Relaxed surfaces of Sc2BiSe (P63/mmc)

Miller indices refer to the conventional cell with roughly a = 4.0 Å, c = 13.5 Å. A slab's termination, or an adsorbate's site, needn't be the most stable one. Unless it was free, the lattice is the bulk crystal's, which may come from another functional.

A (10-10) slab (6 Bi, 12 Sc and 6 Se atoms), relaxed in r2SCAN with the first 8 atoms held:
24
Lattice="4.0237 0 0 0 13.463 0 0 0 26.5154" pbc="T T F"
Bi 2.012 3.366 12.096
Sc 2.012 8.242 12.096
Sc 2.012 11.953 12.096
Se 0 0 13.258
Se 0 6.732 13.258
Sc 2.012 1.51 14.419
Sc 2.012 5.221 14.419
Bi 2.012 10.097 14.419
Bi 2.012 10.097 7.27
Sc 0 8.421 8.71
Sc 0 11.774 8.71
Se 2.012 0.007 9.73
Se 2.012 6.725 9.73
Bi 0 10.097 11.038
Sc 0 1.379 11.068
Sc 0 5.353 11.068
Sc 0 8.11 15.447
Sc 0 12.084 15.447
Bi 0 3.366 15.478
Se 2.012 6.738 16.785
Se 2.012 13.456 16.785
Sc 0 1.689 17.806
Sc 0 5.042 17.806
Bi 2.012 3.366 19.246

A (10-14) slab (10 Bi, 20 Sc and 10 Se atoms), relaxed in r2SCAN:
40
Lattice="4.0237 0 0 0 19.3787 0 0 0 26.1974" pbc="T T F"
Bi 0 0.559 7.267
Sc 0 17.049 8.04
Sc 2.012 2.647 8.077
Se 0 4.63 8.192
Se 0 14.315 8.238
Sc 2.012 6.531 8.685
Bi 0 8.81 8.702
Sc 0 11.731 9.066
Bi 2.012 17.536 9.959
Sc 2.012 14.516 10.112
Sc 0 0.335 10.339
Se 2.012 2.171 10.674
Se 2.012 11.852 10.746
Sc 0 4.031 10.945
Sc 2.012 9.145 11.063
Bi 2.012 6.19 11.493
Bi 0 15.017 12.31
Sc 0 12.046 12.551
Sc 2.012 17.134 12.887
Se 0 9.353 13.099
Se 0 19.043 13.099
Sc 2.012 1.573 13.31
Sc 0 6.66 13.646
Bi 0 3.689 13.888
Bi 2.012 12.516 14.704
Sc 2.012 9.562 15.135
Sc 0 14.675 15.252
Se 2.012 6.855 15.452
Se 2.012 16.535 15.524
Sc 0 18.371 15.858
Sc 2.012 4.19 16.086
Bi 2.012 1.17 16.238
Sc 0 6.975 17.132
Bi 0 9.896 17.496
Sc 2.012 12.175 17.513
Se 0 4.392 17.96
Se 0 14.076 18.006
Sc 2.012 16.06 18.121
Sc 0 1.658 18.157
Bi 0 18.148 18.931

A (10-13) slab (16 Bi, 32 Sc and 16 Se atoms), relaxed in r2SCAN with the first 20 atoms held:
64
Lattice="8.0474 0 0 2.0118 17.0451 0 0 0 25.9093" pbc="T T F"
Sc 4.024 8.977 11.137
Sc 8.047 8.977 11.137
Se 4.024 6.359 12.046
Se 8.047 6.359 12.046
Sc 4.024 3.742 12.955
Sc 8.047 3.742 12.955
Bi 2.012 9.73 13.193
Bi 6.036 9.73 13.193
Sc 4.024 11.908 13.413
Sc 8.047 11.908 13.413
Se 2.012 13.813 13.422
Se 6.036 13.813 13.422
Sc 4.024 15.719 13.431
Sc 8.047 15.719 13.431
Bi 4.024 0.852 13.651
Bi 8.047 0.852 13.651
Sc 2.012 6.84 13.889
Sc 6.036 6.84 13.889
Se 2.012 4.222 14.798
Se 6.036 4.222 14.798
Bi 2.014 13.945 7.509
Bi 6.033 13.947 7.507
Bi 8.047 5.173 7.834
Sc 8.048 8.063 7.847
Se 4.025 0.967 7.908
Se 8.046 0.997 7.913
Bi 4.024 5.137 7.889
Sc 2.061 2.94 8.102
Sc 5.987 2.939 8.102
Sc 4.017 16.063 8.077
Sc 8.054 16.056 8.08
Sc 1.779 11.153 8.488
Sc 6.268 11.154 8.485
Se 2.069 8.52 9.299
Se 5.979 8.521 9.298
Sc 2.045 5.842 10.066
Sc 6.003 5.843 10.065
Bi 4.024 11.837 10.344
Bi 8.046 11.917 10.548
Sc 2.05 14.062 10.629
Sc 5.996 14.062 10.619
Sc 4.028 0.763 10.709
Sc 8.043 0.775 10.706
Se 8.048 15.923 10.721
Se 4.023 15.953 10.721
Bi 2.011 2.973 10.936
Bi 6.037 2.976 10.935
Sc 1.939 1.674 15.781
Sc 6.108 1.675 15.782
Sc 2.005 9.771 16.01
Sc 6.042 9.774 16.008
Sc 2.017 13.508 16.003
Sc 6.03 13.609 16.035
Bi 4.024 7.571 16.223
Se 4.038 11.663 16.227
Se 8.034 11.667 16.236
Bi 8.047 7.556 16.254
Sc 4.024 4.709 16.354
Sc 8.047 4.676 16.384
Bi 3.867 15.647 16.599
Bi 8.203 15.642 16.594
Se 4.024 2.347 17.52
Se 8.048 2.352 17.507
Sc 6.038 16.858 17.764

A (10-11) slab (16 Bi, 32 Sc and 16 Se atoms), relaxed in r2SCAN:
64
Lattice="8.0474 0 0 2.0118 13.9067 0 0 0 28.3938" pbc="T T F"
Bi 4.063 10.246 7.496
Bi 8.009 10.246 7.493
Se 8.045 0.036 7.575
Sc 6.039 8.335 8.599
Sc 2.009 8.373 8.57
Sc 1.91 0.9 9.121
Sc 6.138 0.904 9.124
Sc 2.012 11.683 9.076
Se 4.018 6.527 9.221
Se 8.053 6.499 9.224
Sc 6.035 11.611 9.264
Sc 2.029 4.866 10.143
Sc 6.019 4.859 10.125
Bi 4.021 2.668 10.16
Bi 8.05 2.704 10.391
Se 4 12.828 10.83
Se 8.071 12.829 10.83
Bi 2.012 9.487 11.202
Bi 6.036 9.451 11.253
Sc 4.014 7.395 11.911
Sc 8.058 7.399 11.911
Sc 4.023 0.233 12.222
Sc 8.048 0.198 12.311
Se 2.01 5.691 12.642
Se 6.038 5.688 12.609
Sc 4.017 10.937 12.81
Sc 8.054 10.939 12.81
Sc 4.026 3.9 13.133
Sc 8.046 3.916 13.202
Bi 2.024 1.808 13.744
Bi 6.024 1.805 13.745
Se 2.012 12.138 14.226
Se 6.035 12.183 14.168
Bi 4.012 8.606 14.649
Bi 8.059 8.609 14.649
Sc 6.037 6.499 15.191
Sc 2.01 6.515 15.261
Sc 4.03 13.384 15.584
Sc 8.041 13.382 15.583
Se 4.026 4.723 15.752
Se 8.045 4.727 15.785
Sc 6.035 10.216 16.083
Sc 2.013 10.181 16.172
Sc 2.022 3.019 16.483
Sc 6.025 3.016 16.483
Bi 8.047 0.963 17.141
Bi 4.024 0.927 17.192
Se 4.047 11.492 17.563
Se 8.024 11.491 17.564
Bi 6.033 7.71 18.003
Bi 2.014 7.746 18.233
Sc 4.006 5.548 18.25
Sc 8.064 5.555 18.269
Sc 2.012 12.709 19.129
Se 2.018 3.887 19.173
Se 6.029 3.915 19.17
Sc 4.126 9.514 19.273
Sc 7.945 9.51 19.269
Sc 6.035 12.638 19.317
Sc 4.027 2.041 19.823
Sc 8.044 2.079 19.794
Se 6.038 10.378 20.819
Bi 1.972 0.168 20.898
Bi 6.074 0.168 20.901

A (10-13) slab (16 Bi, 32 Sc and 16 Se atoms), relaxed in r2SCAN:
64
Lattice="8.0474 0 0 2.0118 17.0451 0 0 0 25.9093" pbc="T T F"
Se 2.013 16.724 7.481
Bi 2.027 3.408 8.376
Bi 6.021 3.409 8.378
Bi 2.012 11.555 8.702
Sc 2.011 14.45 8.69
Sc 6.036 14.491 8.692
Bi 6.035 11.591 8.756
Se 2.009 7.431 8.881
Se 6.038 7.438 8.86
Sc 4.023 5.501 9.035
Sc 8.048 5.478 9.026
Sc 4.022 9.34 9.025
Sc 8.049 9.339 9.024
Sc 1.952 0.498 9.142
Sc 6.094 0.498 9.14
Se 4.028 14.916 10.302
Se 8.043 14.916 10.303
Sc 4.009 12.25 11.017
Sc 8.062 12.25 11.017
Bi 4.025 1.198 11.208
Bi 8.046 1.204 11.264
Sc 2.024 3.397 11.439
Sc 6.023 3.4 11.444
Se 4.023 5.316 11.696
Se 8.048 5.306 11.686
Sc 2.011 7.202 11.709
Sc 6.036 7.198 11.672
Bi 4.029 9.395 11.848
Bi 8.043 9.395 11.847
Sc 2.011 15.319 12.056
Sc 6.036 15.342 12.078
Se 6.036 12.777 12.944
Se 2.012 12.764 12.965
Sc 2.012 10.2 13.831
Sc 6.036 10.223 13.853
Bi 4.019 16.147 14.061
Bi 8.052 16.147 14.062
Sc 4.024 1.294 14.2
Sc 8.047 1.299 14.237
Se 2.013 3.18 14.214
Se 6.035 3.191 14.224
Sc 4.011 5.1 14.47
Sc 8.06 5.096 14.466
Bi 6.037 7.292 14.646
Bi 2.011 7.298 14.701
Sc 4.038 13.292 14.892
Sc 8.033 13.291 14.892
Se 4.019 10.625 15.607
Se 8.052 10.625 15.606
Sc 4.083 7.999 16.767
Sc 7.989 7.999 16.769
Sc 2.012 2.996 16.875
Sc 6.035 3.018 16.883
Sc 4.025 16.202 16.884
Sc 8.046 16.203 16.885
Se 4.026 1.065 17.028
Se 8.045 1.058 17.049
Sc 2.011 11.051 17.217
Sc 6.037 11.091 17.219
Bi 2.012 13.951 17.153
Bi 6.035 13.987 17.208
Bi 4.009 5.089 17.533
Bi 8.062 5.087 17.532
Se 6.035 8.817 18.429

A (20-21) slab (12 Bi, 24 Sc and 12 Se atoms), relaxed in r2SCAN with the first 22 atoms held:
48
Lattice="4.0237 0 0 2.0118 27.1506 0 0 0 27.6211" pbc="T T F"
Sc 4.024 14.253 11.532
Sc 2.012 7.428 11.82
Se 2.012 26.256 11.914
Sc 4.024 17.934 12.008
Sc 2.012 11.109 12.296
Bi 4.024 22.769 12.634
Se 4.024 5.781 12.778
Bi 2.012 15.944 12.922
Sc 2.012 0.454 13.259
Sc 2.012 20.78 13.547
Se 4.024 12.457 13.642
Sc 2.012 4.135 13.736
Sc 2.012 24.46 14.024
Bi 2.012 8.97 14.362
Se 4.024 19.133 14.506
Bi 4.024 2.145 14.65
Sc 2.012 13.806 14.987
Sc 4.024 6.981 15.275
Se 4.024 25.809 15.37
Sc 2.012 17.486 15.464
Sc 4.024 10.661 15.752
Bi 2.012 22.322 16.09
Bi 2.012 9.91 7.266
Sc 4.024 8.055 8.471
Sc 4.024 11.388 8.919
Bi 2.012 23.26 8.976
Se 2.012 6.257 9.289
Se 2.012 12.95 10.126
Sc 4.024 21.381 10.148
Sc 4.024 4.63 10.421
Sc 4.024 24.773 10.585
Bi 4.024 9.411 11.004
Se 2.012 19.558 10.964
Bi 2.012 2.559 11.069
Se 2.012 5.432 16.285
Bi 4.024 15.5 16.276
Sc 4.024 0.016 16.883
Sc 4.024 20.223 16.85
Sc 4.024 3.706 17
Se 2.012 11.966 17.161
Sc 4.024 24.129 17.359
Se 2.012 18.689 18.007
Bi 2.012 1.979 18.39
Sc 4.024 13.539 18.374
Sc 4.024 16.869 18.794
Se 2.012 25.084 18.889
Sc 4.024 26.614 19.512
Bi 2.012 15.023 20.011
